Relaxed structures: Fm-3m TiN(100) on F-43m AlP(110)

12 cells of TiN(100) on 5 of AlP(110), with [02-1] along [1-11]; the film is strained by +2.1% and −3.8% in the plane and +0.5% along its normal. The learned potential PET-MAD placed the film on the substrate, for up to three pairs of terminations. DFT then relaxed up to 6 Å on each side of the interface, with the rest of the substrate held and the rest of the film rigid, and the same atoms of each slab alone.

The strained slab of Fm-3m TiN(100) alone (72 N and 72 Ti atoms), relaxed in r2SCAN+rVV10:
144
Lattice="-7.7267 5.4636 0 -3.8633 -10.9272 0 0 0 24" pbc="T T F"
N -3.927 -10.614 6.66
N -2.962 -7.882 6.661
N -5.859 -6.972 6.661
N -8.756 -6.061 6.661
N -1.996 -5.151 6.661
N -4.893 -4.24 6.661
N -7.791 -3.329 6.661
N -1.03 -2.419 6.661
N -3.927 -1.508 6.661
N -6.825 -0.598 6.661
N -2.962 1.224 6.661
N -5.859 2.134 6.661
Ti -4.893 -8.793 6.839
Ti -7.791 -7.883 6.84
Ti -3.927 -6.061 6.839
Ti -6.825 -5.151 6.839
Ti -9.722 -4.24 6.839
Ti -2.962 -3.329 6.839
Ti -5.859 -2.419 6.84
Ti -8.757 -1.508 6.84
Ti -1.996 -0.598 6.84
Ti -4.893 0.313 6.839
Ti -7.791 1.223 6.839
Ti -6.825 3.955 6.84
N -4.893 -8.793 8.817
N -7.79 -7.882 8.817
N -3.927 -6.061 8.817
N -6.825 -5.151 8.817
N -9.722 -4.24 8.817
N -2.961 -3.329 8.817
N -5.859 -2.419 8.817
N -8.756 -1.508 8.817
N -1.996 -0.598 8.817
N -4.893 0.313 8.817
N -7.791 1.224 8.817
N -6.825 3.955 8.817
Ti -3.927 -10.614 8.86
Ti -2.961 -7.882 8.86
Ti -5.859 -6.972 8.86
Ti -8.756 -6.061 8.86
Ti -1.996 -5.151 8.86
Ti -4.893 -4.24 8.86
Ti -7.79 -3.329 8.86
Ti -1.029 -2.419 8.86
Ti -3.927 -1.508 8.86
Ti -6.825 -0.598 8.86
Ti -2.961 1.224 8.86
Ti -5.859 2.134 8.86
Ti -4.893 -8.793 10.912
Ti -7.79 -7.883 10.912
Ti -3.926 -6.061 10.912
Ti -6.824 -5.151 10.912
Ti -9.722 -4.24 10.912
Ti -2.961 -3.329 10.912
Ti -5.859 -2.419 10.912
Ti -8.756 -1.508 10.912
Ti -1.995 -0.598 10.912
Ti -4.892 0.313 10.912
Ti -7.79 1.223 10.912
Ti -6.824 3.955 10.912
N -3.927 -10.614 10.973
N -2.961 -7.883 10.973
N -5.858 -6.972 10.973
N -8.756 -6.061 10.973
N -1.995 -5.151 10.973
N -4.893 -4.24 10.973
N -7.79 -3.329 10.973
N -1.029 -2.419 10.973
N -3.927 -1.508 10.973
N -6.824 -0.598 10.973
N -2.961 1.223 10.973
N -5.859 2.134 10.973
N -4.891 -8.793 13.048
N -7.789 -7.883 13.048
N -3.925 -6.062 13.048
N -6.823 -5.151 13.048
N -9.72 -4.241 13.048
N -2.96 -3.33 13.048
N -5.857 -2.419 13.048
N -8.755 -1.509 13.048
N -1.994 -0.598 13.048
N -4.891 0.313 13.048
N -7.789 1.223 13.048
N -6.823 3.955 13.048
Ti -3.928 -10.613 13.078
Ti -2.962 -7.882 13.078
Ti -5.86 -6.971 13.078
Ti -8.757 -6.06 13.078
Ti -1.996 -5.15 13.078
Ti -4.894 -4.239 13.078
Ti -7.791 -3.329 13.078
Ti -1.03 -2.418 13.078
Ti -3.928 -1.507 13.078
Ti -6.826 -0.597 13.078
Ti -2.962 1.224 13.078
Ti -5.86 2.135 13.078
N -3.925 -10.615 15.184
Ti -4.893 -8.793 15.164
Ti -7.79 -7.882 15.164
N -2.959 -7.883 15.184
N -5.856 -6.972 15.184
N -8.754 -6.062 15.184
Ti -3.927 -6.061 15.164
Ti -6.825 -5.151 15.164
N -1.993 -5.151 15.184
Ti -9.722 -4.24 15.164
N -4.89 -4.24 15.184
N -7.788 -3.33 15.184
Ti -2.961 -3.329 15.164
Ti -5.859 -2.419 15.164
N -1.027 -2.419 15.184
Ti -8.756 -1.508 15.164
N -3.925 -1.509 15.184
N -6.822 -0.598 15.184
Ti -1.995 -0.598 15.164
Ti -4.893 0.313 15.164
Ti -7.79 1.224 15.164
N -2.959 1.223 15.184
N -5.856 2.134 15.184
Ti -6.824 3.955 15.164
Ti -3.925 -10.614 17.173
Ti -2.959 -7.882 17.173
Ti -5.857 -6.972 17.173
Ti -8.754 -6.061 17.173
Ti -1.993 -5.151 17.173
Ti -4.891 -4.24 17.173
Ti -7.788 -3.329 17.173
Ti -1.028 -2.419 17.173
Ti -3.925 -1.508 17.173
Ti -6.823 -0.598 17.173
Ti -2.959 1.224 17.173
Ti -5.857 2.134 17.173
N -4.889 -8.792 17.364
N -7.786 -7.881 17.364
N -3.923 -6.06 17.364
N -6.821 -5.15 17.364
N -9.718 -4.239 17.364
N -2.957 -3.328 17.364
N -5.855 -2.418 17.364
N -8.752 -1.507 17.364
N -1.991 -0.597 17.364
N -4.889 0.314 17.364
N -7.786 1.225 17.364
N -6.821 3.956 17.364
